Relaxed point defects in Sr2GeO4 (Pna21)

Each is one defect in a periodic cell, named by the atoms that it adds and removes. Nearby atoms may have rearranged, and its site needn't be the most stable one. Unless it was free, the lattice is the bulk crystal's, which may come from another functional.

Bi in place of one Ge atom (BiGe15O64Sr32, charge +1), loosely relaxed in r2SCAN:
112
Lattice="0 5.8771 -9.9356 0 -5.8771 -9.9356 -14.3065 0 0" pbc="T T T"
O -11.463 0.745 -18.596
O -6.674 0.107 -17.667
O -0.164 -0.273 -17.208
Sr -8.938 1.269 -17.207
O -3.601 -0.011 -16.279
Sr -12.6 1.046 -16.348
Sr -5.417 1.748 -16.227
O -10.044 -0.231 -15.638
Ge -10.939 -1.663 -15.046
Ge -3.783 -1.258 -15.035
Sr -7.767 -1.647 -14.915
Sr -0.652 -1.301 -14.899
O -0.577 1.303 -14.891
O -7.767 1.638 -14.866
O -5.383 -1.915 -14.693
O -12.544 -1.001 -14.731
O -12.255 2.141 -14.001
O -5.172 0.921 -13.795
O -2.859 -0.815 -13.556
O -10.045 -2.022 -13.528
Sr -2.912 1.73 -13.499
Sr -9.966 0.978 -13.43
Ge -6.829 1.319 -13.378
Ge -13.937 1.708 -13.449
O -9.826 3.507 -13.45
O -0.445 -2.731 -12.7
O -7.617 -0.139 -12.684
O -0.375 3.157 -12.735
O -7.066 -3.213 -12.266
O -14.058 0.382 -12.301
Sr -12.469 -1.6 -12.216
Sr -5.313 -1.343 -12.188
O -7.025 2.649 -12.245
Sr -5.314 4.533 -12.178
Sr -12.566 4.392 -11.996
O -3.531 -2.947 -11.311
Sr -1.726 -1.146 -11.266
O -3.53 2.912 -11.335
Sr -1.776 4.735 -11.251
Sr -8.858 -1.789 -11.225
O -10.712 -0.022 -11.234
Sr -8.837 4.104 -11.228
O -11.403 -3.194 -10.684
O -4.249 0.215 -10.634
O -11.455 2.704 -10.618
Ge -10.523 -4.647 -10.105
Ge -3.371 -4.194 -10.062
Ge -3.36 1.673 -10.082
Ge -10.53 1.279 -10.044
Sr -13.705 -4.493 -9.929
Sr -6.508 -4.271 -9.941
O -6.528 -1.695 -9.889
O -13.692 -1.249 -9.913
Sr -13.662 1.319 -9.931
Sr -6.511 1.597 -9.925
O -6.513 4.162 -9.89
O -13.706 4.667 -9.873
O -8.918 -4.006 -9.758
O -1.743 1.04 -9.768
O -1.771 -4.841 -9.712
O -8.921 1.916 -9.726
O -1.985 3.875 -8.85
O -1.963 -1.961 -8.825
O -9.107 -0.956 -8.804
O -9.107 4.903 -8.808
Sr -11.404 -1.683 -8.687
O -4.279 -3.753 -8.578
O -4.26 2.097 -8.586
Sr -4.246 -1.203 -8.527
O -11.419 0.857 -8.539
Sr -11.377 4.096 -8.505
Sr -4.25 4.669 -8.514
Ge -0.298 -1.593 -8.41
Ge -7.444 -1.349 -8.394
Ge -0.336 4.278 -8.41
Ge -7.44 4.514 -8.407
O -13.85 -3.063 -7.725
O -6.695 0.12 -7.704
O -13.867 2.817 -7.731
O -7.246 -2.694 -7.276
O -0.061 -0.259 -7.281
O -7.237 3.175 -7.282
Sr -1.855 -4.247 -7.224
Sr -8.984 1.303 -7.211
Sr -1.852 1.613 -7.241
O -10.823 -3.051 -6.655
O -3.596 -0.027 -6.338
Sr -12.615 1.247 -6.287
Sr -5.406 1.755 -6.295
O -10.748 2.932 -6.313
O -2.899 3.167 -5.672
O -2.914 -2.715 -5.644
O -10.057 -0.262 -5.574
Ge -3.814 -1.263 -5.088
Bi -11.123 -1.934 -5.008
Sr -0.762 -1.263 -4.975
Sr -7.751 -1.639 -4.942
O -0.65 1.295 -4.918
O -7.811 1.674 -4.917
O -5.402 -1.932 -4.746
O -12.726 -0.807 -4.544
O -5.195 0.945 -3.883
O -12.36 2.044 -3.855
O -2.903 -0.815 -3.604
Sr -10.066 1.296 -3.551
Sr -2.928 1.751 -3.56
Ge -6.856 1.316 -3.448
Ge -14.025 1.656 -3.436
O -7.583 -0.157 -2.747
O -14.274 0.357 -2.273
O -10.657 0.001 -1.444
O -4.255 0.226 -0.689

Bi in place of one Ge atom (BiGe15O64Sr32, charge -1), loosely relaxed in r2SCAN:
112
Lattice="0 5.8771 -9.9356 0 -5.8771 -9.9356 -14.3065 0 0" pbc="T T T"
O -11.504 0.714 -18.631
O -6.638 0.088 -17.707
O -0.109 -0.306 -17.17
Sr -8.924 1.25 -17.207
Sr -1.822 1.589 -17.081
O -3.606 -0.023 -16.268
Sr -12.517 1.091 -16.326
Sr -5.414 1.764 -16.214
O -10.015 -0.261 -15.628
Ge -10.956 -1.674 -15.016
Ge -3.793 -1.283 -15.038
Sr -7.807 -1.637 -14.923
Sr -0.574 -1.455 -14.859
O -7.742 1.624 -14.882
O -0.661 1.177 -14.829
O -5.425 -1.863 -14.716
O -12.501 -0.878 -14.697
O -12.354 -3.506 -13.874
O -12.352 2.026 -13.861
O -5.151 0.966 -13.78
O -9.999 -2.082 -13.551
O -2.871 -0.908 -13.54
Sr -10.041 1.141 -13.523
Sr -2.878 1.681 -13.477
O -9.984 3.654 -13.546
Ge -6.828 1.312 -13.382
Ge -14.008 1.618 -13.401
O -0.369 -2.842 -12.659
O -7.568 -0.162 -12.688
O -0.444 3.113 -12.74
O -7.052 2.641 -12.252
O -7.059 -3.233 -12.243
Sr -12.486 -1.598 -12.2
Sr -5.297 -1.376 -12.2
O -14.183 0.326 -12.212
Sr -5.332 4.532 -12.204
Sr -12.588 4.382 -12.04
O -3.506 -2.971 -11.26
Sr -8.868 -1.783 -11.291
Sr -1.674 -1.227 -11.256
O -10.683 0.019 -11.318
O -3.535 2.894 -11.323
Sr -8.89 4.107 -11.313
Sr -1.79 4.713 -11.225
O -11.419 -3.178 -10.666
O -4.252 0.201 -10.642
O -11.468 2.708 -10.628
Ge -10.542 -4.638 -10.108
Ge -10.525 1.281 -10.086
Ge -3.364 1.649 -10.073
Sr -13.742 -4.469 -9.965
Ge -3.376 -4.223 -10.013
Sr -6.517 -4.254 -9.93
O -6.494 -1.692 -9.919
Sr -13.663 1.297 -9.912
Sr -6.521 1.592 -9.945
O -6.508 4.142 -9.927
O -13.732 4.652 -9.885
O -8.934 -3.993 -9.764
O -13.663 -1.272 -9.85
O -8.928 1.946 -9.756
O -1.755 1.01 -9.731
O -1.798 -4.887 -9.602
O -9.065 -0.914 -8.889
O -9.094 4.905 -8.85
O -1.936 -1.978 -8.785
O -1.986 3.862 -8.807
O -4.302 -3.746 -8.557
Sr -11.309 -1.738 -8.607
O -11.413 0.834 -8.589
O -4.273 2.083 -8.588
Sr -4.229 -1.213 -8.536
Sr -11.378 4.115 -8.538
Sr -4.26 4.648 -8.495
Ge -0.272 -1.612 -8.352
Ge -7.423 -1.343 -8.434
Ge -0.328 4.277 -8.399
Ge -7.43 4.506 -8.447
O -13.851 -3.091 -7.666
O -6.682 0.123 -7.73
O -13.863 2.8 -7.747
O -7.22 -2.707 -7.34
O -7.221 3.175 -7.312
O -0.043 -0.28 -7.22
Sr -8.984 1.325 -7.237
Sr -1.846 1.599 -7.219
O -10.6 -3.093 -6.663
O -3.587 -0.055 -6.353
O -10.758 2.984 -6.357
Sr -12.571 1.277 -6.308
Sr -5.398 1.748 -6.267
O -10.116 -0.157 -5.698
O -2.975 3.12 -5.693
O -2.964 -2.755 -5.613
Bi -11.368 -1.789 -5.159
Ge -3.832 -1.275 -5.09
Sr -7.93 -1.657 -5.014
Sr -0.701 -1.156 -4.881
O -0.69 1.421 -4.931
O -7.781 1.679 -4.933
O -5.47 -1.853 -4.792
O -12.864 -0.135 -4.177
O -5.163 1.006 -3.835
O -2.92 -0.822 -3.607
Sr -10.198 1.21 -3.626
Ge -6.854 1.315 -3.45
Ge -13.87 1.5 -3.5
Sr -2.809 1.751 -3.505
O -7.576 -0.174 -2.779
O -0.133 0.401 -2.195
O -10.683 0.017 -1.448
O -4.259 0.203 -0.661

Bi in place of one Ge atom (BiGe15O64Sr32, atomic moments summing to 0.9 μB), loosely relaxed in r2SCAN:
112
Lattice="0 5.8771 -9.9356 0 -5.8771 -9.9356 -14.3065 0 0" pbc="T T T"
O -11.492 0.687 -18.634
O -6.644 0.098 -17.691
O -0.132 -0.272 -17.215
Sr -8.918 1.25 -17.216
O -3.603 -0.012 -16.276
Sr -12.559 1.08 -16.327
Sr -5.416 1.757 -16.223
O -10.038 -0.231 -15.625
Ge -10.941 -1.661 -15.036
Ge -3.792 -1.256 -15.032
Sr -7.78 -1.622 -14.917
Sr -0.648 -1.319 -14.895
O -0.628 1.253 -14.865
O -7.738 1.618 -14.881
O -5.398 -1.899 -14.697
O -12.546 -0.999 -14.73
O -12.31 2.032 -13.904
O -5.157 0.924 -13.791
O -10.038 -2.043 -13.53
O -2.872 -0.837 -13.546
Sr -2.892 1.724 -13.492
O -9.839 3.551 -13.476
Sr -10.003 1.061 -13.445
Ge -6.82 1.315 -13.381
Ge -13.978 1.646 -13.417
O -0.463 -2.744 -12.684
O -7.6 -0.141 -12.678
O -0.417 3.115 -12.721
O -14.159 0.326 -12.264
O -7.045 -3.211 -12.245
Sr -12.481 -1.6 -12.209
Sr -5.307 -1.344 -12.187
O -7.007 2.646 -12.249
Sr -5.311 4.539 -12.188
Sr -12.555 4.356 -12.046
O -3.533 -2.954 -11.296
Sr -8.861 -1.79 -11.251
Sr -1.727 -1.156 -11.251
O -3.531 2.912 -11.325
Sr -8.847 4.106 -11.272
O -10.712 -0.018 -11.248
Sr -1.766 4.721 -11.244
O -11.423 -3.202 -10.672
O -4.248 0.217 -10.626
O -11.465 2.695 -10.617
Ge -10.537 -4.66 -10.115
Ge -10.527 1.277 -10.051
Ge -3.362 1.674 -10.071
Ge -3.372 -4.201 -10.047
Sr -13.703 -4.514 -9.918
Sr -6.511 -4.259 -9.937
O -6.512 -1.69 -9.896
O -13.689 -1.257 -9.891
Sr -13.666 1.312 -9.927
Sr -6.513 1.597 -9.934
O -6.507 4.154 -9.908
O -13.724 4.637 -9.894
O -8.929 -4.013 -9.772
O -1.777 -4.851 -9.69
O -1.749 1.041 -9.743
O -8.92 1.927 -9.747
O -1.962 -1.961 -8.812
O -9.086 -0.93 -8.85
O -1.988 3.878 -8.828
O -9.1 4.894 -8.816
Sr -11.375 -1.688 -8.682
O -4.281 -3.75 -8.569
O -4.267 2.101 -8.581
Sr -4.246 -1.201 -8.52
O -11.413 0.862 -8.543
Sr -11.38 4.082 -8.517
Sr -4.255 4.669 -8.51
Ge -0.296 -1.597 -8.39
Ge -7.438 -1.34 -8.407
Ge -0.33 4.275 -8.409
Ge -7.43 4.511 -8.425
O -13.868 -3.072 -7.7
O -6.681 0.125 -7.714
O -13.868 2.812 -7.727
O -7.231 -2.693 -7.301
O -0.066 -0.256 -7.268
O -7.221 3.182 -7.292
Sr -1.842 -4.255 -7.203
Sr -8.977 1.316 -7.213
Sr -1.848 1.612 -7.229
O -10.719 -3.116 -6.797
O -3.594 -0.025 -6.338
Sr -12.602 1.246 -6.274
Sr -5.407 1.761 -6.284
O -10.747 2.945 -6.316
O -2.919 3.164 -5.673
O -2.918 -2.718 -5.639
O -9.991 -0.206 -5.608
Bi -11.163 -1.889 -5.12
Ge -3.808 -1.261 -5.087
Sr -7.799 -1.644 -4.95
Sr -0.716 -1.247 -4.944
O -0.666 1.326 -4.909
O -7.778 1.714 -4.915
O -5.409 -1.908 -4.76
O -12.744 -0.625 -4.453
O -5.177 0.965 -3.871
O -12.372 2.116 -3.843
O -2.899 -0.812 -3.601
Sr -10.092 1.256 -3.588
Sr -2.907 1.759 -3.547
Ge -6.844 1.332 -3.445
Ge -14.018 1.651 -3.43
O -7.566 -0.147 -2.755
O -14.293 0.364 -2.256
O -10.659 0 -1.463
O -4.26 0.224 -0.679

Co in place of one Ge atom (CoGe15O64Sr32, charge -1, atomic moments summing to 3.8 μB), loosely relaxed in r2SCAN:
112
Lattice="0 5.8771 -9.9356 0 -5.8771 -9.9356 -14.3065 0 0" pbc="T T T"
O -11.417 0.803 -18.496
O -6.671 0.138 -17.687
O -0.083 -0.269 -17.209
Sr -8.968 1.284 -17.154
Sr -1.841 1.604 -17.151
O -3.608 -0.019 -16.29
Sr -12.549 1.18 -16.221
Sr -5.434 1.787 -16.221
O -9.97 -0.262 -15.526
Ge -10.914 -1.698 -15.017
Ge -3.77 -1.265 -15.042
Sr -0.61 -1.313 -14.88
O -0.648 1.263 -14.859
O -7.775 1.717 -14.858
Sr -7.798 -1.689 -14.835
O -5.379 -1.904 -14.721
O -12.513 -1.019 -14.69
O -5.176 1 -13.798
O -12.37 2.024 -13.807
O -10.028 -2.241 -13.553
Sr -10.064 1.371 -13.566
O -2.882 -0.815 -13.543
Sr -2.902 1.738 -13.485
Ge -6.85 1.344 -13.381
Ge -14.021 1.62 -13.377
O -0.439 -2.786 -12.696
O -7.556 -0.152 -12.702
O -0.476 3.082 -12.688
O -7.063 -3.16 -12.327
O -14.217 0.268 -12.265
Sr -12.444 -1.609 -12.177
Sr -5.3 -1.331 -12.207
O -7.062 2.655 -12.225
Sr -12.442 4.292 -12.228
Sr -5.333 4.524 -12.206
O -10.664 0.064 -11.413
O -3.529 -2.966 -11.317
Sr -8.906 -1.772 -11.301
Sr -1.719 -1.18 -11.25
O -3.548 2.911 -11.302
Sr -8.891 4.135 -11.257
Sr -1.733 4.7 -11.246
O -4.241 0.209 -10.617
O -11.419 2.724 -10.647
O -11.416 -3.112 -10.536
Ge -3.361 -4.213 -10.069
Ge -10.513 1.268 -10.123
Ge -3.361 1.668 -10.055
Ge -10.525 -4.584 -10.045
Sr -6.521 -4.277 -9.972
Sr -13.651 -4.563 -9.92
O -6.497 -1.719 -9.92
O -13.689 -1.255 -9.902
Sr -13.653 1.316 -9.923
Sr -6.518 1.615 -9.947
O -6.501 4.167 -9.874
O -13.683 4.624 -9.885
O -8.912 1.913 -9.762
O -1.747 -4.831 -9.723
O -8.898 -3.984 -9.74
O -1.745 1.042 -9.734
O -9.097 -0.95 -8.895
O -1.96 -1.971 -8.803
O -1.971 3.907 -8.815
O -9.106 4.9 -8.802
O -4.275 -3.773 -8.591
O -11.424 0.82 -8.642
O -4.264 2.105 -8.567
Ge -7.444 -1.346 -8.452
Sr -4.249 -1.221 -8.524
Sr -11.401 4.137 -8.548
Sr -4.258 4.668 -8.521
Sr -11.324 -1.708 -8.38
Ge -0.284 -1.607 -8.408
Ge -0.301 4.27 -8.401
Ge -7.438 4.532 -8.397
O -6.695 0.133 -7.775
O -13.858 -3.078 -7.701
O -13.864 2.791 -7.723
O -7.257 -2.677 -7.317
O -0.066 -0.264 -7.289
Sr -9.007 1.34 -7.256
O -7.227 3.205 -7.258
Sr -1.819 1.6 -7.216
O -10.777 2.981 -6.381
O -10.656 -3.034 -6.306
O -3.595 -0.027 -6.346
Sr -12.516 1.135 -6.28
Sr -5.431 1.727 -6.293
O -10.174 -0.179 -5.819
O -2.997 -2.752 -5.667
O -2.858 3.168 -5.646
Co -11.088 -1.72 -5.129
Ge -3.838 -1.269 -5.102
Sr -7.963 -1.599 -5.032
Sr -0.668 -1.3 -4.97
O -0.664 1.249 -4.907
O -7.772 1.569 -4.947
O -5.48 -1.832 -4.802
O -12.634 -0.927 -4.702
O -5.165 0.98 -3.846
O -12.349 1.991 -3.85
O -2.914 -0.861 -3.614
Sr -10.106 1.012 -3.632
Sr -2.892 1.722 -3.557
O -10.006 -1.967 -3.544
Ge -6.842 1.32 -3.443
Ge -14.009 1.603 -3.442
O -7.554 -0.111 -2.658
O -14.246 0.289 -2.291
O -10.732 0.048 -1.347
O -4.232 0.202 -0.7

Co in place of one Ge atom (CoGe15O64Sr32, charge +1), loosely relaxed in r2SCAN:
112
Lattice="0 5.8771 -9.9356 0 -5.8771 -9.9356 -14.3065 0 0" pbc="T T T"
O -6.707 0.137 -17.65
O -0.109 -0.222 -17.2
Sr -8.981 1.343 -17.155
O -3.592 -0.013 -16.281
Sr -12.568 1.186 -16.233
Sr -5.421 1.747 -16.222
O -10.05 -0.201 -15.585
Ge -10.932 -1.658 -15.03
Ge -3.763 -1.261 -15.034
Sr -7.772 -1.63 -14.906
Sr -0.619 -1.385 -14.921
O -7.772 1.685 -14.855
O -0.535 1.272 -14.793
O -5.37 -1.903 -14.698
O -12.543 -1.016 -14.697
O -5.179 0.943 -13.781
O -12.414 1.971 -13.7
O -2.83 -0.806 -13.565
O -10.04 -2.085 -13.531
Sr -9.992 1.165 -13.478
Sr -2.918 1.729 -13.476
O -10.078 3.71 -13.522
Ge -6.84 1.332 -13.371
Co -14.007 1.613 -13.35
O -0.423 -2.793 -12.684
O -7.617 -0.133 -12.695
O -0.441 3.015 -12.729
O -7.076 -3.211 -12.255
O -14.222 0.34 -12.281
O -7.065 2.672 -12.251
Sr -12.438 -1.626 -12.191
Sr -5.331 -1.341 -12.19
Sr -12.454 4.299 -12.167
Sr -5.32 4.54 -12.191
O -3.557 -2.964 -11.338
Sr -1.768 -1.197 -11.254
O -10.706 0.031 -11.308
O -3.538 2.918 -11.319
Sr -8.882 -1.757 -11.237
Sr -8.883 4.119 -11.248
Sr -1.77 4.742 -11.22
O -11.406 -3.155 -10.612
O -4.235 0.204 -10.632
O -11.442 2.718 -10.596
Ge -10.518 -4.61 -10.052
Ge -3.371 -4.203 -10.087
Ge -10.527 1.271 -10.055
Ge -3.361 1.667 -10.078
Sr -13.656 -4.547 -9.946
Sr -6.52 -4.258 -9.928
O -6.534 -1.686 -9.893
O -13.705 -1.24 -9.943
Sr -13.65 1.339 -9.854
Sr -6.518 1.633 -9.918
O -6.529 4.204 -9.896
O -13.696 4.635 -9.881
O -1.742 -4.8 -9.768
O -1.732 1.064 -9.776
O -8.908 -3.975 -9.73
O -8.917 1.909 -9.737
O -1.98 -1.946 -8.818
O -9.126 -0.961 -8.801
O -1.977 3.932 -8.805
O -9.124 4.924 -8.816
O -11.431 -5.041 -8.566
O -4.26 -3.768 -8.589
O -11.42 0.824 -8.56
O -4.255 2.094 -8.58
Sr -11.405 -1.728 -8.512
Sr -4.273 -1.198 -8.515
Sr -11.397 4.157 -8.51
Sr -4.27 4.659 -8.507
Ge -0.305 -1.582 -8.436
Ge -7.456 -1.335 -8.403
Ge -0.313 4.306 -8.388
Ge -7.458 4.546 -8.408
O -13.875 -3.05 -7.725
O -6.699 0.137 -7.722
O -13.868 2.844 -7.678
Sr -1.871 -4.249 -7.286
O -7.228 -2.673 -7.281
O -0.051 -0.226 -7.337
O -7.223 3.198 -7.298
Sr -8.984 1.334 -7.215
Sr -1.844 1.61 -7.239
O -10.773 -2.923 -6.324
O -3.583 -0.034 -6.331
Sr -12.557 1.191 -6.271
Sr -5.414 1.749 -6.284
O -10.752 2.97 -6.334
O -2.878 3.158 -5.655
O -2.848 -2.733 -5.64
O -10.045 -0.213 -5.613
Ge -10.932 -1.668 -5.084
Ge -3.763 -1.286 -5.09
Sr -7.774 -1.633 -4.954
Sr -0.634 -1.289 -5.018
O -0.613 1.268 -4.932
O -7.773 1.691 -4.929
O -5.371 -1.929 -4.769
O -12.563 -1.082 -4.759
O -5.186 0.941 -3.852
O -12.33 1.965 -3.833
O -2.857 -0.846 -3.602
Sr -2.908 1.711 -3.572
Sr -10.035 1.234 -3.531
Ge -6.85 1.328 -3.443
Ge -14.002 1.597 -3.435
O -7.609 -0.145 -2.766
O -14.238 0.245 -2.329
O -10.703 0.023 -1.364
O -4.225 0.196 -0.69

Co in place of one Ge atom (CoGe15O64Sr32, charge +3, atomic moments summing to 1.8 μB), loosely relaxed in r2SCAN:
112
Lattice="0 5.8771 -9.9356 0 -5.8771 -9.9356 -14.3065 0 0" pbc="T T T"
O -6.721 0.141 -17.668
O -0.135 -0.207 -17.195
Sr -8.99 1.356 -17.14
O -3.617 -0.006 -16.298
Sr -12.557 1.168 -16.274
Sr -5.439 1.735 -16.251
O -10.079 -0.198 -15.614
Ge -10.949 -1.651 -15.031
Sr -0.596 -1.541 -14.992
Ge -3.752 -1.248 -15.049
Sr -7.782 -1.631 -14.922
O -7.775 1.67 -14.869
O -0.531 1.207 -14.755
O -5.361 -1.892 -14.676
O -12.552 -0.993 -14.678
O -5.205 0.874 -13.809
O -12.45 1.994 -13.704
O -2.775 -0.814 -13.608
O -10.045 -2.062 -13.537
Sr -9.977 1.123 -13.485
Sr -2.976 1.711 -13.483
O -10.099 3.655 -13.517
Ge -6.856 1.313 -13.383
Co -14.02 1.617 -13.364
O -0.45 3.009 -12.792
O -0.403 -2.789 -12.652
O -7.645 -0.139 -12.703
O -7.089 -3.232 -12.251
O -7.04 2.657 -12.266
Sr -12.428 -1.64 -12.183
Sr -5.352 -1.362 -12.18
O -14.164 0.407 -12.244
Sr -12.441 4.328 -12.139
O -3.57 -2.96 -11.346
Sr -8.892 -1.767 -11.253
Sr -1.772 -1.196 -11.268
O -10.71 0.03 -11.31
O -3.537 2.923 -11.341
Sr -8.879 4.106 -11.285
Sr -1.796 4.77 -11.22
O -4.207 0.199 -10.678
O -11.382 -3.154 -10.61
O -11.452 2.717 -10.584
Ge -10.531 -4.628 -10.054
Ge -3.379 -4.194 -10.095
Ge -10.545 1.266 -10.054
Ge -3.358 1.668 -10.106
Sr -13.667 -4.528 -9.958
O -13.702 -1.223 -9.951
Sr -6.514 -4.263 -9.934
O -6.54 -1.682 -9.904
Sr -6.514 1.626 -9.927
O -6.532 4.196 -9.915
O -13.703 4.634 -9.881
O -1.747 -4.787 -9.778
O -1.724 1.079 -9.802
Sr -13.641 1.351 -9.783
O -8.913 -4.003 -9.708
O -8.925 1.895 -9.727
O -1.983 -1.928 -8.829
O -9.128 -0.973 -8.814
O -1.984 3.933 -8.809
O -9.122 4.916 -8.845
O -11.445 -5.065 -8.577
O -4.262 -3.756 -8.594
O -4.253 2.07 -8.604
Sr -11.429 -1.729 -8.51
Sr -4.276 -1.185 -8.535
O -11.412 0.822 -8.545
Sr -11.406 4.146 -8.501
Sr -4.279 4.644 -8.509
Ge -0.305 -1.572 -8.445
Ge -7.447 -1.332 -8.409
Ge -0.322 4.321 -8.389
Ge -7.446 4.543 -8.426
O -13.879 -3.044 -7.737
O -6.71 0.144 -7.731
O -13.892 2.873 -7.631
O -0.049 -0.208 -7.352
Sr -1.889 -4.239 -7.302
O -7.238 -2.665 -7.282
Sr -1.871 1.599 -7.258
O -7.232 3.203 -7.306
Sr -8.993 1.334 -7.193
O -10.791 -2.929 -6.336
O -3.59 -0.056 -6.34
Sr -12.554 1.194 -6.264
Sr -5.415 1.742 -6.301
O -10.764 2.969 -6.326
O -2.938 3.141 -5.692
O -2.77 -2.727 -5.603
O -10.047 -0.231 -5.594
Ge -10.927 -1.692 -5.08
Ge -3.737 -1.298 -5.089
Sr -7.756 -1.646 -4.954
Sr -0.643 -1.215 -5.028
O -0.616 1.344 -4.937
O -7.783 1.706 -4.938
O -5.329 -1.985 -4.758
O -12.565 -1.121 -4.737
O -5.204 0.938 -3.873
O -12.33 1.959 -3.83
O -2.856 -0.813 -3.602
Sr -2.928 1.722 -3.578
Sr -10.035 1.249 -3.538
Ge -6.871 1.321 -3.455
Ge -14.003 1.604 -3.423
O -7.615 -0.163 -2.793
O -14.252 0.226 -2.354
Sr -5.318 -1.333 -2.257
O -10.687 0.02 -1.38
O -4.218 0.195 -0.691

Co in place of one Ge atom (CoGe15O64Sr32, charge -3, atomic moments summing to 2.1 μB), loosely relaxed in r2SCAN:
112
Lattice="0 5.8771 -9.9356 0 -5.8771 -9.9356 -14.3065 0 0" pbc="T T T"
O -11.397 0.818 -18.481
O -6.612 0.073 -17.694
O -0.083 -0.276 -17.165
Sr -8.947 1.195 -17.161
Sr -1.846 1.602 -17.157
O -3.597 -0.013 -16.307
Sr -12.519 1.296 -16.234
Sr -5.433 1.785 -16.218
O -9.822 -0.354 -15.49
Ge -3.731 -1.251 -15.052
Ge -10.888 -1.709 -15.012
O -0.66 1.326 -14.859
O -7.716 1.682 -14.873
Sr -0.552 -1.269 -14.847
O -5.339 -1.899 -14.749
Sr -7.787 -1.717 -14.718
O -12.436 -0.901 -14.69
O -5.144 1.029 -13.786
O -12.411 2.129 -13.774
Sr -10.079 1.559 -13.706
O -10.037 -2.336 -13.562
O -2.871 -0.77 -13.547
Sr -2.887 1.785 -13.484
Ge -6.824 1.372 -13.372
Ge -14.041 1.652 -13.364
O -0.492 -2.786 -12.739
O -7.485 -0.113 -12.625
O -0.522 3.076 -12.633
O -7.115 -3.022 -12.526
O -14.22 0.255 -12.307
Sr -12.426 -1.598 -12.189
Sr -5.273 -1.343 -12.227
O -7.006 2.677 -12.207
Sr -12.427 4.315 -12.213
Sr -5.305 4.513 -12.207
O -10.637 0.113 -11.516
O -3.524 -2.997 -11.338
Sr -8.946 -1.78 -11.341
Sr -1.724 -1.186 -11.271
O -3.552 2.907 -11.274
Sr -8.831 4.173 -11.239
Sr -1.733 4.72 -11.231
O -4.235 0.191 -10.612
O -11.477 2.727 -10.624
O -11.429 -3.066 -10.512
Ge -10.523 1.275 -10.186
Ge -3.354 -4.228 -10.073
Ge -10.534 -4.532 -10.038
Sr -6.546 -4.347 -9.999
O -6.452 -1.767 -9.977
O -13.763 -1.256 -9.972
Sr -6.545 1.52 -10.016
Ge -3.367 1.654 -10.039
Sr -13.636 -4.517 -9.939
Sr -13.648 1.299 -9.93
O -13.687 4.679 -9.866
O -8.931 1.936 -9.794
O -6.453 4.002 -9.76
O -1.733 -4.814 -9.711
O -8.903 -3.949 -9.725
O -1.741 1.046 -9.747
O -9.027 -0.912 -8.975
O -1.987 -1.957 -8.815
O -1.963 3.922 -8.808
O -9.066 4.868 -8.76
O -11.424 0.781 -8.714
O -4.279 -3.789 -8.607
Sr -11.397 4.162 -8.559
Ge -7.402 -1.383 -8.517
Sr -4.251 -1.238 -8.514
O -4.239 2.062 -8.527
Sr -4.257 4.635 -8.509
Ge -0.294 -1.613 -8.449
Ge -0.294 4.287 -8.385
Ge -7.414 4.45 -8.326
Sr -11.146 -1.687 -8.129
O -13.922 -3.12 -7.779
O -6.645 0.09 -7.83
O -13.864 2.785 -7.753
O -7.231 -2.739 -7.411
O -0.092 -0.266 -7.331
Sr -9.045 1.339 -7.299
Sr -1.823 1.605 -7.215
O -7.287 3.178 -7.106
O -10.832 2.99 -6.409
O -3.599 -0.022 -6.331
Sr -12.515 1.101 -6.319
Sr -5.488 1.649 -6.263
O -10.441 -3.173 -6.173
O -10.255 -0.219 -6.062
O -3.08 -2.778 -5.709
O -2.788 3.198 -5.634
Co -11.463 -1.78 -5.25
Sr -8.267 -1.649 -5.248
Ge -3.871 -1.285 -5.11
Sr -0.564 -1.288 -4.981
O -0.712 1.236 -4.919
O -5.541 -1.778 -4.825
O -7.852 1.2 -4.847
O -12.692 -0.595 -4.478
O -12.41 2.153 -3.882
Sr -10.308 0.789 -3.765
O -5.179 1.021 -3.817
O -2.934 -0.917 -3.62
Sr -2.881 1.699 -3.58
Ge -14.022 1.599 -3.477
O -9.873 -1.864 -3.433
Ge -6.865 1.288 -3.365
O -14.289 0.355 -2.253
O -7.317 0.089 -2.137
O -10.752 0.075 -1.308
O -4.181 0.156 -0.687
